Relaxed surfaces of RhP7Ba24B8O24 (P-3m1)

Miller indices refer to the conventional cell with roughly a = 11.0 Å, c = 13.6 Å. A slab's termination, or an adsorbate's site, needn't be the most stable one. Unless it was free, the lattice is the bulk crystal's, which may come from another functional.

A (10-11) slab (16 B, 48 Ba, 48 O, 14 P and 2 Rh atoms), relaxed in r2SCAN with the first 52 atoms held:
128
Lattice="11.0238 0 0 5.5119 16.5831 0 0 0 31.441" pbc="T T F"
B 8.268 12.935 13.103
B 13.78 12.935 13.103
Ba 5.512 10.343 13.224
Ba 11.024 10.345 13.203
O 7.067 12.538 13.671
O 9.47 12.534 13.667
O 12.578 12.534 13.667
O 14.98 12.538 13.671
P 5.512 0.047 13.758
P 11.024 0.047 13.758
O 1.555 4.139 13.846
O 3.958 4.143 13.85
O 7.066 4.143 13.85
O 9.468 4.139 13.846
P 8.268 8.339 13.758
P 13.78 8.339 13.758
Ba 5.512 6.333 14.314
Ba 11.024 6.335 14.293
B 2.756 3.743 14.414
B 8.268 3.743 14.414
O 2.757 2.946 15.55
O 8.266 2.946 15.55
Ba 5.512 13.702 15.589
Ba 11.024 13.697 15.584
Ba 11.024 2.824 15.717
Ba 5.512 2.854 15.735
Ba 8.27 11.103 15.706
Ba 13.777 11.103 15.706
Ba 2.757 0.233 15.835
Ba 8.267 0.233 15.835
O 5.512 10.987 15.874
O 11.024 10.979 15.866
B 5.512 10.187 17.006
B 11.024 10.179 17
Ba 2.772 7.581 17.128
Ba 8.252 7.581 17.128
O 4.311 9.785 17.572
O 6.712 9.785 17.572
O 9.822 9.781 17.568
O 12.225 9.781 17.568
Rh 5.512 5.591 17.662
P 11.024 5.591 17.662
P 8.268 13.882 17.662
P 13.78 13.882 17.662
O 1.202 1.401 17.755
O 4.311 1.397 17.751
O 6.712 1.397 17.751
O 9.822 1.401 17.755
Ba 2.772 3.6 18.195
Ba 8.252 3.6 18.195
B 5.512 0.995 18.317
B 11.024 1.003 18.323
O 5.512 16.325 7.887
O 11.024 16.33 7.885
Ba 2.759 0.241 8.109
Ba 8.265 0.241 8.109
Ba 2.763 5.282 8.391
Ba 8.261 5.282 8.391
B 5.512 15.617 9.046
B 11.024 15.617 9.042
Ba 8.204 12.973 9.465
Ba 13.844 12.973 9.465
O 6.727 15.245 9.667
O 9.808 15.245 9.661
O 12.24 15.245 9.661
O 15.32 15.245 9.667
O 4.293 6.647 9.79
O 6.73 6.647 9.79
O 9.806 6.646 9.775
O 12.242 6.646 9.775
P 2.763 2.747 10.03
P 8.261 2.747 10.03
P 5.512 11.051 10.045
B 5.512 6.363 10.397
B 11.024 6.359 10.382
Ba 8.275 8.945 10.356
Ba 13.773 8.945 10.356
Rh 11.024 11.012 10.373
O 5.512 5.737 11.641
O 11.024 5.73 11.623
Ba 11.024 13.734 11.722
Ba 11.024 2.941 11.823
Ba 5.512 2.968 11.831
Ba 5.512 13.902 11.818
Ba 8.327 16.393 11.762
Ba 13.721 16.393 11.762
Ba 2.755 5.599 11.944
Ba 8.269 5.599 11.944
O 8.262 13.726 11.956
O 13.786 13.726 11.956
Ba 5.512 8.234 19.436
O 5.512 0.201 19.461
O 11.024 0.211 19.469
Ba 11.024 8.321 19.474
Ba 2.756 0.068 19.639
Ba 8.268 0.068 19.639
Ba 8.255 10.95 19.59
Ba 13.793 10.95 19.59
Ba 5.512 14.102 19.652
Ba 11.024 14.093 19.656
O 2.755 8.175 19.788
O 8.269 8.175 19.788
B 2.756 7.562 21.038
B 8.268 7.562 21.038
Ba 5.512 4.963 21.149
Ba 11.024 4.985 21.14
P 2.762 2.895 21.366
P 8.262 2.895 21.366
P 5.512 11.167 21.364
P 11.024 11.176 21.383
O 3.975 7.278 21.642
O 7.049 7.278 21.642
O 9.486 7.289 21.651
O 12.562 7.289 21.651
O 7.052 15.237 21.74
O 9.483 15.238 21.742
O 12.565 15.238 21.742
O 14.996 15.237 21.74
Ba 5.512 0.948 21.971
Ba 11.024 0.948 21.974
B 8.267 14.87 22.363
B 13.781 14.87 22.363
Ba 5.512 8.654 23.016
Ba 11.024 8.66 23.036
Ba 5.512 13.663 23.297
Ba 11.024 13.672 23.306
O 8.265 14.167 23.526
O 13.783 14.167 23.526

A (10-11) slab (16 B, 48 Ba, 48 O, 14 P and 2 Rh atoms), relaxed in r2SCAN with the first 52 atoms held:
128
Lattice="11.0238 0 0 5.5119 16.5831 0 0 0 31.5409" pbc="T T F"
B 8.268 12.935 13.103
B 13.78 12.935 13.103
Ba 5.512 10.343 13.224
Ba 11.024 10.345 13.203
O 7.067 12.538 13.671
O 9.47 12.534 13.667
O 12.578 12.534 13.667
O 14.98 12.538 13.671
P 5.512 0.047 13.758
P 11.024 0.047 13.758
O 1.555 4.139 13.846
O 3.958 4.143 13.85
O 7.066 4.143 13.85
O 9.468 4.139 13.846
P 8.268 8.339 13.758
P 13.78 8.339 13.758
Ba 5.512 6.333 14.314
Ba 11.024 6.335 14.293
B 2.756 3.743 14.414
B 8.268 3.743 14.414
O 2.757 2.946 15.55
O 8.266 2.946 15.55
Ba 5.512 13.702 15.589
Ba 11.024 13.697 15.584
Ba 11.024 2.824 15.717
Ba 5.512 2.854 15.735
Ba 8.27 11.103 15.706
Ba 13.777 11.103 15.706
Ba 2.757 0.233 15.835
Ba 8.267 0.233 15.835
O 5.512 10.987 15.874
O 11.024 10.979 15.866
B 5.512 10.187 17.006
B 11.024 10.179 17
Ba 2.772 7.581 17.128
Ba 8.252 7.581 17.128
O 4.311 9.785 17.572
O 6.712 9.785 17.572
O 9.822 9.781 17.568
O 12.225 9.781 17.568
Rh 5.512 5.591 17.662
P 11.024 5.591 17.662
P 8.268 13.882 17.662
P 13.78 13.882 17.662
O 1.202 1.401 17.755
O 4.311 1.397 17.751
O 6.712 1.397 17.751
O 9.822 1.401 17.755
Ba 2.772 3.6 18.195
Ba 8.252 3.6 18.195
B 5.512 0.995 18.317
B 11.024 1.003 18.323
O 5.512 16.455 7.936
O 11.024 16.469 7.923
Ba 2.762 0.437 8.101
Ba 8.262 0.437 8.101
B 5.512 15.738 9.081
B 11.024 15.748 9.069
Ba 8.22 13.204 9.391
Ba 13.827 13.204 9.391
O 6.726 15.352 9.7
O 9.807 15.365 9.683
O 12.24 15.364 9.683
O 15.321 15.351 9.7
P 5.512 11.368 10.03
Ba 8.121 9.103 10.162
Ba 13.926 9.103 10.161
P 2.755 2.568 10.291
P 8.268 2.568 10.291
O 4.313 7.191 10.266
O 6.711 7.191 10.266
Rh 11.024 11.692 10.27
O 9.825 7.403 10.415
O 12.223 7.403 10.415
B 5.512 6.736 10.727
B 11.024 6.887 10.807
Ba 2.732 5.601 11.577
Ba 8.292 5.601 11.577
O 5.512 5.756 11.746
O 11.024 5.781 11.699
Ba 11.024 13.82 11.704
Ba 5.512 3.095 11.817
Ba 11.024 3.076 11.815
Ba 5.512 13.956 11.803
Ba 8.308 16.43 11.765
Ba 13.739 16.43 11.765
O 8.262 13.721 11.963
O 13.786 13.721 11.963
Ba 8.25 10.952 19.349
Ba 13.798 10.952 19.349
O 5.512 0.195 19.468
O 11.024 0.203 19.475
Ba 5.512 8.235 19.492
Ba 11.024 8.317 19.535
Ba 2.756 0.11 19.6
Ba 8.268 0.11 19.6
Ba 5.512 14.143 19.656
Ba 11.024 14.134 19.656
O 8.271 8.315 19.882
O 13.777 8.315 19.882
Ba 5.512 4.934 20.932
Ba 11.024 4.946 20.982
B 2.754 7.541 21.041
B 8.269 7.541 21.041
P 2.757 2.857 21.353
P 8.267 2.857 21.353
O 3.976 7.179 21.594
O 7.048 7.179 21.594
O 9.491 7.188 21.605
O 12.557 7.188 21.605
P 5.512 11.233 21.684
P 11.024 11.23 21.692
O 7.053 15.294 21.823
O 9.483 15.294 21.823
O 12.565 15.294 21.823
O 14.995 15.294 21.823
Ba 5.512 1.119 21.934
Ba 11.024 1.114 21.936
B 8.268 14.829 22.301
B 13.779 14.829 22.301
Ba 5.512 8.177 23.277
Ba 11.024 8.189 23.302
Ba 8.266 11.35 23.277
Ba 13.782 11.35 23.277
O 8.268 13.852 23.306
O 13.78 13.852 23.306
Ba 5.512 14.004 23.49
Ba 11.024 14.006 23.491

A (11-22) slab (24 B, 72 Ba, 72 O, 21 P and 3 Rh atoms), relaxed in r2SCAN with the first 72 atoms held:
192
Lattice="17.4751 0 0 0 19.0938 0 0 0 28.3758" pbc="T T F"
O 14.122 2.283 11.907
O 5.403 7.264 11.922
O 14.128 11.831 11.909
O 5.4 16.81 11.917
O 5.185 2.489 12.199
O 13.896 7.058 12.177
O 5.18 12.034 12.196
O 13.899 16.606 12.181
Ba 7.768 1.582 12.275
Ba 16.475 7.956 12.27
Ba 7.748 11.129 12.299
Ba 16.474 17.503 12.271
Ba 4.42 0.003 13.126
Ba 13.118 0 13.093
B 4.429 3.182 13.132
O 4.427 4.57 13.131
P 0.045 4.773 13.12
P 8.782 4.773 13.12
O 13.138 4.977 13.109
B 13.136 6.365 13.108
Ba 4.447 9.547 13.148
Ba 13.144 9.544 13.115
B 4.421 12.729 13.126
O 4.419 14.116 13.124
P 0.045 14.32 13.12
P 8.782 14.32 13.12
O 13.146 14.525 13.116
B 13.144 15.912 13.114
Ba 9.817 17.512 13.941
Ba 1.09 1.591 13.971
O 12.38 7.058 14.041
Ba 9.797 7.965 13.965
Ba 1.091 11.138 13.97
O 12.385 16.606 14.044
O 3.669 2.489 14.064
O 3.666 12.034 14.059
O 12.162 2.283 14.318
O 3.443 7.264 14.334
O 12.165 11.831 14.323
O 3.437 16.81 14.331
Ba 14.736 3.181 14.409
Ba 6.019 6.383 14.426
Ba 14.741 12.729 14.413
Ba 6.011 15.912 14.419
O 11.404 0.204 15.25
P 7.044 0 15.259
P 15.781 0 15.259
B 11.406 1.591 15.253
Ba 2.683 4.772 15.262
Ba 11.408 4.775 15.251
B 2.682 7.956 15.264
O 2.685 9.343 15.265
Rh 7.044 9.547 15.259
P 15.781 9.547 15.259
O 11.402 9.751 15.252
B 11.405 11.138 15.253
Ba 2.68 14.319 15.266
Ba 11.404 14.322 15.255
B 2.682 17.503 15.265
O 2.684 18.89 15.267
Ba 8.077 3.182 16.098
Ba 16.822 6.365 16.104
Ba 8.068 12.711 16.092
Ba 16.827 15.913 16.109
O 10.65 2.284 16.186
O 1.923 7.263 16.194
O 10.645 11.83 16.184
O 1.926 16.81 16.199
O 1.703 2.487 16.473
O 10.422 7.059 16.458
O 1.708 12.036 16.476
O 10.418 16.605 16.454
Ba 10.162 3.972 7.212
Ba 1.457 5.616 7.236
Ba 10.136 13.529 7.224
Ba 1.438 15.179 7.238
O 17.299 7.355 7.831
O 8.555 11.756 7.838
O 17.26 16.902 7.821
O 8.645 2.188 7.903
B 7.994 2.97 8.849
B 16.692 6.579 8.81
B 7.945 12.523 8.823
B 16.662 16.129 8.807
O 8.286 4.322 8.931
O 17.028 5.242 8.93
O 8.269 13.863 8.942
O 17.009 14.795 8.934
Ba 16.794 0.04 9.015
Ba 8.066 9.519 9.024
Ba 16.819 9.588 9.022
P 12.076 5.096 9.148
P 12.064 14.665 9.144
Ba 8.224 19.038 9.127
P 3.349 4.431 9.153
P 3.329 13.985 9.151
O 7.112 2.361 9.73
O 15.805 7.191 9.689
O 7.067 11.902 9.702
O 15.777 16.74 9.688
Ba 4.464 1.558 9.81
Ba 13.151 7.971 9.809
Ba 4.414 11.123 9.834
Ba 13.12 17.512 9.821
O 15.777 2.281 10.149
O 7.041 7.267 10.148
O 15.771 11.829 10.14
O 7.036 16.808 10.145
Ba 0.686 3.327 10.452
Ba 9.408 6.221 10.453
Ba 0.666 12.888 10.451
Ba 9.414 15.782 10.478
Ba 14.841 4.749 10.714
Ba 6.096 4.793 10.734
Ba 6.093 14.348 10.72
Ba 14.82 14.297 10.72
O 14.872 0.212 10.921
O 6.16 9.336 10.94
O 14.888 9.758 10.926
B 14.925 1.604 10.994
B 6.201 7.944 11.005
B 14.928 11.152 10.994
B 6.204 17.49 11.005
O 6.174 18.883 10.953
P 1.694 0.077 11.062
P 10.428 9.468 11.075
P 1.703 9.621 11.08
Rh 10.311 18.88 11.102
Ba 11.58 3.162 11.764
Ba 2.852 6.418 11.774
Ba 11.571 12.679 11.759
Ba 2.85 15.964 11.766
Ba 4.285 1.642 16.578
Ba 12.985 7.9 16.605
Ba 4.259 11.211 16.616
Ba 12.964 17.462 16.609
P 14.14 4.699 17.311
P 5.392 4.864 17.273
P 14.149 14.246 17.319
P 5.378 14.4 17.314
B 0.909 3.167 17.393
O 9.657 4.994 17.442
B 9.612 6.385 17.367
B 0.917 12.718 17.396
O 9.654 14.534 17.433
B 9.609 15.928 17.362
O 0.944 4.56 17.456
O 0.966 14.112 17.468
Ba 1.023 0.026 17.637
Ba 6.454 8.218 17.69
Ba 9.779 9.527 17.665
Ba 1.02 9.567 17.657
Ba 9.701 19.07 17.66
Ba 15.165 1.446 17.938
Ba 15.175 10.988 17.934
Ba 6.359 17.666 17.935
O 8.761 7.073 18.203
O 0.072 12.042 18.249
O 8.758 16.604 18.21
O 0.079 2.483 18.257
Ba 11.387 3.192 18.562
Ba 2.715 6.356 18.556
Ba 11.413 12.761 18.552
Ba 2.708 15.906 18.558
O 8.763 2.45 18.685
O 0.044 7.135 18.691
O 8.779 11.991 18.66
O 0.063 16.694 18.69
Rh 3.952 18.719 19.114
P 12.499 0.327 19.215
P 3.818 9.215 19.162
P 12.502 9.887 19.226
O 7.515 0.497 19.372
Ba 16.514 4.74 19.363
Ba 7.721 4.851 19.351
O 7.587 10.016 19.377
Ba 16.521 14.289 19.369
Ba 7.747 14.369 19.353
B 7.844 1.831 19.532
O 16.297 9.082 19.456
B 7.898 11.357 19.526
O 16.312 18.639 19.45
B 16.639 7.746 19.574
B 16.652 17.303 19.571
O 7.199 2.598 20.487
O 7.28 12.102 20.518
O 16.038 6.971 20.559
O 16.049 16.527 20.552
Ba 5.408 0.894 20.878
Ba 14.398 8.698 21.148
Ba 5.744 10.276 21.115
Ba 14.39 18.244 21.137

A (01-11) slab (16 B, 48 Ba, 48 O, 14 P and 2 Rh atoms), relaxed in r2SCAN with the first 52 atoms held:
128
Lattice="11.0238 0 0 -5.5119 16.5831 0 0 0 31.4034" pbc="T T F"
B -2.756 9.176 13.103
B 2.756 9.176 13.103
Ba 0 11.776 13.219
Ba 5.512 11.769 13.222
P 0 5.496 13.748
Rh 5.512 5.496 13.748
O -1.555 9.578 13.668
O 1.555 9.578 13.668
O 3.958 9.573 13.671
O 7.066 9.573 13.671
P -2.756 13.788 13.748
P 2.756 13.788 13.748
O 1.555 1.415 13.829
O 3.958 1.42 13.826
O 7.066 1.42 13.826
O 9.468 1.415 13.829
Ba 0 15.806 14.275
Ba 5.512 15.8 14.278
B 2.756 1.816 14.394
B 8.268 1.816 14.394
O 2.757 2.617 15.526
O 8.266 2.617 15.526
Ba 0 8.416 15.584
Ba 5.512 8.397 15.576
Ba 0 2.733 15.697
Ba 5.512 2.76 15.675
Ba -2.758 11.01 15.706
Ba 2.758 11.01 15.706
Ba 2.772 5.327 15.802
Ba 8.252 5.327 15.802
O 0 11.129 15.871
O 5.512 11.119 15.877
B 0 11.925 17.006
B 5.512 11.916 17.012
Ba -2.755 14.518 17.127
Ba 2.755 14.518 17.127
O -1.201 12.322 17.576
O 1.201 12.322 17.576
O 4.31 12.317 17.578
O 6.713 12.317 17.578
O -1.202 4.172 17.725
O 1.202 4.172 17.725
O 4.311 4.166 17.727
O 6.712 4.166 17.727
P 2.756 8.244 17.651
P 8.268 8.244 17.651
P 0 16.536 17.651
P 5.512 16.536 17.651
Ba 2.757 1.97 18.176
Ba 8.267 1.97 18.176
B 0 4.572 18.291
B 5.512 4.564 18.297
O 0 5.778 7.894
O 5.512 5.794 7.887
Ba 2.752 5.295 8.113
Ba 8.272 5.295 8.113
Ba 2.759 0.282 8.37
Ba 8.265 0.282 8.37
B 0 6.478 9.059
B 5.512 6.479 9.06
Ba -2.763 9.14 9.455
Ba 2.763 9.14 9.455
O -1.216 6.844 9.681
O 1.216 6.844 9.681
O 4.297 6.837 9.689
O 6.727 6.837 9.689
O -4.293 15.494 9.75
O 4.293 15.494 9.75
O -1.218 15.493 9.754
O 1.218 15.493 9.754
P 2.766 2.797 10.033
P 8.258 2.797 10.033
P 0 11.091 10.041
P 5.512 11.051 10.055
Ba -2.742 13.178 10.268
Ba 2.742 13.178 10.268
B 0 15.776 10.363
B 5.512 15.777 10.358
O 0 16.397 11.609
O 5.512 16.398 11.604
Ba 0 2.596 11.809
Ba 5.512 2.6 11.817
Ba 2.795 5.703 11.778
Ba 8.229 5.703 11.778
Ba 0 8.245 11.774
Ba 5.512 8.232 11.802
Ba -2.757 16.522 11.926
Ba 2.757 16.522 11.926
O -2.756 8.386 11.957
O 2.756 8.386 11.957
O 0 5.357 19.44
O 5.512 5.351 19.445
Ba 5.512 13.81 19.473
Ba 0 13.859 19.46
Ba 2.761 5.479 19.626
Ba 8.262 5.479 19.626
Ba 0 8 19.589
Ba 5.512 8.044 19.644
Ba -2.733 11.181 19.609
Ba 2.733 11.181 19.609
O -2.762 13.919 19.782
O 2.762 13.919 19.782
B -2.75 14.56 21.025
B 2.75 14.56 21.025
Ba 0 0.574 21.136
Ba 5.512 0.519 21.249
P 2.745 2.681 21.366
P 8.279 2.681 21.366
P 5.512 10.961 21.371
Rh 0 11.136 21.464
O -3.974 14.845 21.629
O 3.974 14.845 21.629
O -1.533 14.85 21.613
O 1.533 14.85 21.613
O -1.537 6.936 21.69
O 1.537 6.936 21.69
O 3.969 6.916 21.721
O 7.055 6.916 21.721
Ba 0 4.61 21.959
Ba 5.512 4.595 21.952
B 2.749 7.3 22.322
B 8.275 7.3 22.322
Ba 0 13.217 22.921
Ba 5.512 13.496 23.029
Ba 0 8.51 23.239
Ba 5.512 8.472 23.29
O 2.736 8.019 23.475
O 8.288 8.019 23.475

A (01-12) slab (16 B, 48 Ba, 48 O, 14 P and 2 Rh atoms), relaxed in r2SCAN with the first 48 atoms held:
128
Lattice="11.0238 0 0 0 23.4186 0 0 0 26.7607" pbc="T T F"
Ba 0 9.891 11.83
Ba 5.512 9.896 11.824
O 2.757 13.513 11.873
O 8.266 13.513 11.873
Ba 0 1.938 12.036
Ba 5.512 1.955 12.007
P 2.756 7.817 12.001
P 8.268 7.817 12.001
Ba 0 13.679 11.996
Ba 5.512 13.697 11.966
P 2.756 19.527 12.001
P 8.268 19.527 12.001
O 2.754 2.122 12.129
O 8.269 2.122 12.129
Ba 0 5.739 12.178
Ba 5.512 5.744 12.173
Ba 2.74 22.893 12.772
Ba 8.283 22.893 12.772
B 2.756 3.255 12.93
B 8.268 3.255 12.93
O 1.554 3.817 13.333
O 3.957 3.822 13.329
O 7.067 3.822 13.329
O 9.47 3.817 13.333
O 1.202 15.711 13.428
O 4.311 15.707 13.432
O 6.712 15.707 13.432
O 9.822 15.711 13.428
B 0 16.278 13.828
B 5.512 16.272 13.836
Ba 0 20.074 14.009
Ba 5.512 20.053 14.008
Ba 2.757 13.786 14.587
Ba 8.267 13.786 14.587
O 0 17.408 14.633
O 5.512 17.401 14.641
Rh 0 0 14.765
P 5.512 0 14.765
Ba 2.753 5.851 14.773
Ba 8.27 5.851 14.773
P 0 11.709 14.765
P 5.512 11.709 14.765
Ba 2.753 17.568 14.757
Ba 8.27 17.568 14.757
O 0 6.011 14.897
O 5.512 6.018 14.889
Ba 2.757 9.632 14.943
Ba 8.267 9.632 14.943
O 1.204 7.878 8.239
O 4.306 7.908 8.22
O 6.717 7.908 8.22
O 9.82 7.878 8.239
B 0 8.494 8.422
B 5.512 8.516 8.392
Ba 5.512 12.398 8.599
Ba 0 12.545 8.631
Ba 2.78 5.995 8.665
Ba 8.244 5.995 8.665
O 5.512 9.884 8.839
O 0 9.85 8.891
Ba 2.732 9.636 9.243
Ba 8.292 9.636 9.243
P 5.512 3.79 9.434
Ba 2.8 21.387 9.393
O 5.512 21.424 9.424
Ba 8.224 21.387 9.393
Ba 2.767 2.048 9.512
Ba 8.257 2.048 9.512
P 0 3.747 9.495
P 0 15.683 9.488
O 0 21.309 9.498
Rh 5.512 16.233 9.676
Ba 5.512 18.601 10.226
B 0 22.524 10.18
B 5.512 22.594 10.166
Ba 0 18.754 10.326
O 1.566 11.907 10.537
O 3.956 11.936 10.512
O 7.067 11.936 10.512
O 9.458 11.907 10.537
O 1.211 23.126 10.523
O 9.813 23.126 10.523
O 4.299 23.18 10.541
O 6.725 23.18 10.541
B 2.755 12.459 10.986
B 8.268 12.459 10.986
Ba 2.751 16.069 11.137
Ba 8.273 16.069 11.137
Ba 0 3.488 15.665
Ba 5.512 3.486 15.671
B 0 7.074 15.775
B 5.512 7.076 15.772
O 1.195 7.613 16.228
O 4.316 7.613 16.229
O 6.707 7.613 16.229
O 9.829 7.613 16.228
O 1.552 19.81 16.237
O 3.973 19.81 16.248
O 7.051 19.81 16.248
O 9.472 19.81 16.237
Ba 2.682 0.798 16.363
Ba 8.342 0.798 16.363
B 2.761 20.415 16.574
B 8.263 20.415 16.574
O 2.76 21.643 17.238
O 8.264 21.643 17.238
P 2.742 3.822 17.264
P 8.282 3.822 17.264
P 2.753 15.738 17.318
P 8.27 15.738 17.318
Ba 5.512 17.448 17.267
Ba 0 17.457 17.271
Ba 0 21.58 17.349
Ba 5.512 21.569 17.392
Ba 0 9.864 17.539
Ba 5.512 9.863 17.539
O 2.757 9.637 17.896
O 8.267 9.637 17.896
Ba 2.754 6.985 18.136
Ba 8.27 6.985 18.136
Ba 0 13.509 18.124
Ba 5.512 13.511 18.133
B 2.756 10.994 18.36
B 8.267 10.994 18.36
O 1.553 11.609 18.544
O 3.961 11.61 18.541
O 7.063 11.61 18.541
O 9.471 11.609 18.544
